Relaxed point defects in CuMg14AlO16 (Pmmm)

Each is one defect in a periodic cell, named by the atoms that it adds and removes. Nearby atoms may have rearranged, and its site needn't be the most stable one. Unless it was free, the lattice is the bulk crystal's, which may come from another functional.

One interstitial H atom (Al4Cu4HMg56O64, charge +1), loosely relaxed in r2SCAN:
129
Lattice="8.3523 8.4042 0 8.3523 -8.4042 0 8.3523 0 -8.4683" pbc="T T T"
O 14.622 -6.316 -6.352
Mg 16.712 -6.335 -6.396
Mg 14.62 -4.212 -6.371
O 10.45 -2.086 -6.351
Mg 12.532 -2.081 -6.389
O 14.635 -2.092 -6.366
O 18.787 -2.092 -6.363
Mg 20.89 -2.081 -6.388
Mg 10.446 0 -6.406
Mg 14.631 0.001 -6.39
Mg 18.791 0.001 -6.391
Mg 22.977 0 -6.407
O 10.45 2.089 -6.354
Mg 12.538 2.081 -6.391
O 14.629 2.093 -6.357
Mg 16.712 2.122 -6.366
O 18.795 2.092 -6.358
Mg 20.886 2.08 -6.391
Mg 10.452 4.192 -6.372
Mg 14.622 4.214 -6.374
Mg 18.802 4.214 -6.375
O 14.62 6.319 -6.352
Mg 16.712 6.329 -6.398
O 12.537 -4.201 -6.319
O 16.712 -4.205 -6.317
Mg 16.711 -2.113 -6.306
O 12.535 4.204 -6.319
O 16.712 4.214 -6.306
O 8.359 0.002 -6.063
O 12.543 0 -6.076
O 16.711 -0.009 -6.07
O 20.879 -0.001 -6.075
Mg 10.453 -2.1 -4.251
Mg 14.617 6.304 -4.253
O 12.536 -6.416 -4.241
Mg 10.452 -6.304 -4.239
Mg 14.621 -6.305 -4.243
O 10.449 -4.203 -4.24
Mg 12.536 -4.204 -4.243
O 14.622 -4.202 -4.242
Mg 14.619 -2.101 -4.234
O 8.358 -1.996 -4.246
O 12.535 -1.991 -4.243
O 16.711 -1.993 -4.237
O 6.273 -0.001 -4.24
Al 8.359 0.007 -4.243
O 10.449 -0.001 -4.241
Al 12.54 0.001 -4.241
O 14.618 -0.001 -4.241
Al 16.715 0.006 -4.239
O 18.802 -0.001 -4.241
Al 20.884 0.001 -4.24
O 8.359 1.996 -4.239
O 12.535 1.989 -4.241
O 16.712 1.994 -4.245
Mg 10.451 2.099 -4.244
Mg 14.621 2.099 -4.238
Mg 8.359 4.194 -4.238
O 10.448 4.202 -4.243
Mg 12.535 4.199 -4.243
O 14.621 4.201 -4.239
Mg 16.712 4.196 -4.247
Mg 10.452 6.302 -4.232
O 12.534 6.414 -4.242
O 4.193 -0.002 -2.406
O 8.36 -0.01 -2.412
O 12.526 -0.002 -2.405
O 16.713 0.001 -2.421
O 8.359 -4.205 -2.17
O 12.534 -4.201 -2.167
Mg 8.361 -2.114 -2.176
O 8.359 4.213 -2.179
O 12.536 4.203 -2.167
Mg 8.36 -6.334 -2.088
O 10.45 -6.316 -2.131
Mg 10.452 -4.212 -2.112
Mg 4.181 -2.081 -2.096
O 6.284 -2.094 -2.12
O 10.438 -2.092 -2.119
Mg 12.54 -2.081 -2.097
O 14.623 -2.086 -2.133
Mg 2.095 0 -2.074
Mg 6.282 -0.001 -2.092
Mg 10.436 0 -2.092
Mg 14.626 -0.001 -2.076
Mg 4.186 2.081 -2.092
O 6.277 2.091 -2.123
Mg 8.36 2.119 -2.116
O 10.442 2.092 -2.125
Mg 12.533 2.08 -2.092
O 14.621 2.086 -2.129
Mg 6.27 4.213 -2.109
Mg 10.449 4.213 -2.11
Mg 14.619 4.189 -2.111
Mg 8.361 6.328 -2.087
O 10.452 6.319 -2.132
O 8.36 -6.22 -0.008
Mg 8.36 -4.27 -0.009
O 6.27 -4.205 -0.007
O 10.45 -4.206 -0.008
O 8.36 -2.295 -0.011
O 4.185 -2.166 -0.009
O 12.531 -2.165 -0.009
Mg 2.093 -2.064 -0.007
Mg 6.207 -2.104 -0.009
Mg 10.507 -2.103 -0.007
Mg 14.626 -2.064 -0.009
H 8.357 -1.258 -0.006
O 2.087 -0.001 -0.007
Cu 4.201 0.012 -0.007
O 6.398 -0.011 -0.007
O 10.318 -0.011 -0.006
Cu 12.519 0.009 -0.009
O 14.632 -0.001 -0.007
Cu 8.358 0.31 -0.001
Mg 2.099 2.06 -0.008
Mg 6.26 2.12 -0.006
Mg 10.46 2.119 -0.008
Mg 14.622 2.059 -0.007
O 4.196 2.171 -0.007
O 12.524 2.169 -0.007
O 8.359 2.281 -0.007
Mg 4.188 4.202 -0.01
O 6.259 4.219 -0.007
Mg 8.361 4.236 -0.009
O 10.461 4.218 -0.008
Mg 12.532 4.201 -0.01
O 8.359 6.207 -0.009
Cu 8.359 8.396 -0.005

One interstitial H atom (Al4Cu4HMg56O64, charge -1), loosely relaxed in r2SCAN:
129
Lattice="8.3523 8.4042 0 8.3523 -8.4042 0 8.3523 0 -8.4683" pbc="T T T"
Mg 20.862 -4.184 -8.464
O 12.548 -2.293 -8.461
O 16.7 -2.168 -8.462
Mg 14.605 -2.091 -8.46
Mg 18.798 -2.07 -8.462
O 18.816 0.009 -8.457
Cu 20.885 0.01 -8.464
Mg 14.606 2.109 -8.46
Mg 18.793 2.086 -8.462
O 16.7 2.218 -8.46
O 12.529 2.277 -8.462
Mg 16.707 4.209 -8.466
Mg 20.886 4.179 -8.467
O 14.687 0.014 -8.45
Cu 16.754 0.017 -8.449
Cu 16.68 8.177 -8.429
H 9.175 0.716 -7.652
Mg 16.723 -6.405 -6.502
Mg 10.42 0.013 -6.505
O 14.621 -6.322 -6.352
Mg 14.624 -4.209 -6.376
Mg 18.784 -4.206 -6.376
Mg 8.344 -2.064 -6.363
O 10.429 -2.081 -6.352
Mg 12.526 -2.075 -6.408
Mg 16.7 -2.076 -6.377
Mg 20.874 -2.083 -6.384
Mg 14.614 0.006 -6.367
Mg 18.79 0.005 -6.38
Mg 22.973 -0.005 -6.386
Mg 12.518 2.086 -6.408
Mg 16.7 2.09 -6.382
Mg 20.885 2.085 -6.389
Mg 14.608 4.21 -6.363
Mg 18.793 4.212 -6.37
O 12.526 -4.211 -6.291
O 16.702 -4.189 -6.298
O 14.616 -2.082 -6.335
O 18.788 -2.078 -6.341
O 10.469 2.129 -6.31
O 14.615 2.098 -6.337
O 18.788 2.093 -6.343
O 12.528 4.22 -6.293
O 16.702 4.214 -6.299
O 14.605 6.309 -6.345
O 16.698 0.009 -6.052
O 20.875 0.003 -6.059
O 12.519 0.004 -6.039
O 8.244 -0.065 -5.896
O 12.527 -6.399 -4.243
Mg 10.441 -6.301 -4.225
Mg 8.348 -4.186 -4.227
O 10.438 -4.197 -4.239
Mg 12.524 -4.209 -4.234
O 14.614 -4.203 -4.236
Mg 6.261 -2.097 -4.224
Mg 10.435 -2.096 -4.234
Mg 14.609 -2.097 -4.237
Mg 18.793 -2.098 -4.234
O 8.352 -2.021 -4.184
O 12.52 -1.992 -4.234
O 16.7 -1.987 -4.23
Al 4.218 0.004 -4.238
O 6.201 0.002 -4.196
Al 8.377 0.005 -4.167
O 10.436 0.002 -4.21
Al 12.492 0.005 -4.233
O 14.634 0.003 -4.226
Al 16.712 0.008 -4.217
O 18.759 0.004 -4.238
O 8.351 1.997 -4.199
O 12.522 1.993 -4.227
O 16.701 2 -4.229
Mg 6.271 2.098 -4.238
Mg 10.432 2.105 -4.244
Mg 14.608 2.104 -4.23
Mg 8.35 4.18 -4.246
O 10.433 4.207 -4.231
Mg 12.52 4.206 -4.235
O 14.608 4.205 -4.236
O 12.524 6.405 -4.241
O 4.172 0.005 -2.446
O 8.343 0.002 -2.366
O 12.526 0 -2.409
O 16.705 0.001 -2.38
O 8.348 -4.158 -2.192
O 12.524 -4.191 -2.173
O 8.347 4.199 -2.168
O 12.524 4.194 -2.176
Mg 8.342 -6.296 -2.07
O 10.433 -6.306 -2.129
Mg 6.262 -4.196 -2.096
Mg 10.431 -4.2 -2.09
Mg 4.173 -2.075 -2.059
O 6.258 -2.08 -2.116
Mg 8.349 -2.082 -2.073
O 10.444 -2.075 -2.113
Mg 12.524 -2.082 -2.083
O 14.611 -2.09 -2.129
Mg 2.121 -0.006 -2.076
Mg 6.251 0.007 -2.075
Mg 10.45 0.005 -2.058
Mg 14.613 0.006 -2.081
Mg 4.164 2.079 -2.053
O 6.26 2.096 -2.113
Mg 8.347 2.095 -2.068
O 10.437 2.089 -2.113
Mg 12.527 2.087 -2.083
O 14.596 2.094 -2.143
Mg 6.256 4.203 -2.105
Mg 10.441 4.203 -2.105
Mg 8.354 6.307 -2.107
O 10.437 6.295 -2.144
O 8.269 -6.014 -0.11
O 2.547 -0.074 -0.128
O 6.246 -4.175 0.001
O 10.436 -4.169 -0.001
Mg 8.347 -4.137 -0.004
O 12.525 -2.203 0
Mg 2.142 -2.066 -0.02
Mg 14.59 -2.089 -0.005
Cu 4.429 -0.006 -0.034
O 14.585 -0.006 -0.017
Mg 2.047 2.004 -0.004
Mg 14.635 2.092 -0.019
O 12.527 2.206 0
O 6.269 4.217 0
O 10.432 4.196 -0.001
O 8.339 6.184 -0.036

One interstitial H atom (Al4Cu4HMg56O64, atomic moments summing to 1 μB), loosely relaxed in r2SCAN:
129
Lattice="8.3523 8.4042 0 8.3523 -8.4042 0 8.3523 0 -8.4683" pbc="T T T"
Mg 12.539 -4.204 -8.466
O 14.594 -4.155 -8.466
Mg 20.869 -4.203 -8.464
O 12.552 -2.205 -8.467
Mg 14.617 -2.079 -8.462
O 16.707 -2.134 -8.461
Mg 18.807 -2.067 -8.462
O 14.625 0.012 -8.455
Cu 16.727 0.016 -8.453
O 18.822 0.009 -8.457
Mg 14.614 2.097 -8.462
Mg 18.804 2.082 -8.462
O 12.53 2.196 -8.467
O 16.706 2.181 -8.46
O 20.889 2.189 -8.467
O 14.617 4.201 -8.467
Mg 16.707 4.193 -8.466
H 9.08 0.735 -7.673
Mg 16.708 -6.366 -6.471
Mg 10.39 0.013 -6.466
Mg 14.623 -4.198 -6.373
Mg 18.785 -4.201 -6.373
Mg 8.343 -2.081 -6.355
O 10.429 -2.083 -6.355
Mg 12.524 -2.077 -6.387
Mg 16.705 -2.073 -6.368
Mg 20.88 -2.084 -6.379
Mg 14.619 0.007 -6.365
Mg 18.799 0.006 -6.378
Mg 22.98 -0.002 -6.381
Mg 12.517 2.085 -6.392
Mg 16.706 2.086 -6.373
Mg 20.89 2.086 -6.385
Mg 14.611 4.203 -6.36
Mg 18.794 4.206 -6.364
O 14.623 -6.315 -6.349
O 12.528 -4.201 -6.303
O 16.703 -4.182 -6.3
O 14.616 -2.076 -6.337
O 18.794 -2.079 -6.341
O 10.455 2.118 -6.325
O 14.616 2.092 -6.341
O 18.794 2.093 -6.341
O 12.528 4.208 -6.306
O 16.703 4.204 -6.305
O 14.61 6.306 -6.346
O 12.52 0.003 -6.064
O 16.705 0.007 -6.055
O 20.881 0.003 -6.061
O 8.266 -0.065 -5.914
O 12.529 -6.405 -4.233
Mg 10.442 -6.3 -4.225
Mg 8.352 -4.189 -4.227
O 10.445 -4.199 -4.237
Mg 12.529 -4.205 -4.234
O 14.616 -4.201 -4.234
Mg 6.266 -2.099 -4.226
Mg 10.438 -2.1 -4.232
Mg 14.611 -2.097 -4.235
O 8.355 -2.016 -4.189
O 12.523 -1.987 -4.235
O 16.703 -1.985 -4.227
Al 4.217 0.005 -4.23
O 6.204 0.002 -4.197
Al 8.381 0.001 -4.172
O 10.44 0.002 -4.218
Al 12.501 0.006 -4.238
O 14.628 0.003 -4.227
Al 16.711 0.007 -4.216
O 18.77 0.002 -4.229
O 8.353 1.994 -4.209
O 12.523 1.99 -4.233
O 16.703 1.994 -4.224
Mg 6.273 2.1 -4.238
Mg 10.434 2.105 -4.242
Mg 14.611 2.104 -4.229
Mg 8.353 4.182 -4.245
O 10.44 4.204 -4.233
Mg 12.526 4.202 -4.237
O 14.611 4.204 -4.236
Mg 10.445 6.303 -4.236
O 12.528 6.411 -4.235
O 4.178 0.002 -2.409
O 8.351 0.004 -2.366
O 12.531 0 -2.405
O 16.705 -0.003 -2.371
O 8.351 -4.153 -2.187
O 12.527 -4.198 -2.162
O 8.351 4.191 -2.164
O 12.527 4.201 -2.166
Mg 8.341 -6.287 -2.071
O 10.434 -6.308 -2.123
Mg 6.267 -4.192 -2.097
Mg 10.433 -4.195 -2.094
Mg 4.177 -2.088 -2.086
O 6.261 -2.075 -2.115
Mg 8.356 -2.079 -2.082
O 10.45 -2.075 -2.115
Mg 12.529 -2.085 -2.086
O 14.616 -2.091 -2.125
Mg 2.109 -0.005 -2.091
Mg 6.263 0.007 -2.081
Mg 10.456 0.005 -2.062
Mg 14.613 0.008 -2.082
Mg 4.166 2.089 -2.075
O 6.262 2.092 -2.114
Mg 8.353 2.092 -2.077
O 10.443 2.089 -2.115
Mg 12.531 2.089 -2.085
O 14.601 2.097 -2.139
Mg 6.259 4.199 -2.105
Mg 10.444 4.197 -2.109
Mg 8.355 6.289 -2.116
O 10.441 6.296 -2.139
O 8.273 -6.002 -0.1
O 2.424 -0.072 -0.098
Mg 10.379 -6.362 -0.005
Mg 6.287 -6.304 -0.015
O 10.448 -4.174 0.001
Mg 8.348 -4.12 -0.005
O 12.534 -2.182 0.001
Mg 2.125 -2.093 -0.017
Mg 14.596 -2.096 -0.002
Cu 4.312 -0.017 -0.037
Cu 12.547 0.005 0
O 14.612 -0.001 -0.005
O 10.444 4.197 0
O 8.343 6.181 -0.034
Cu 8.361 8.167 -0.023
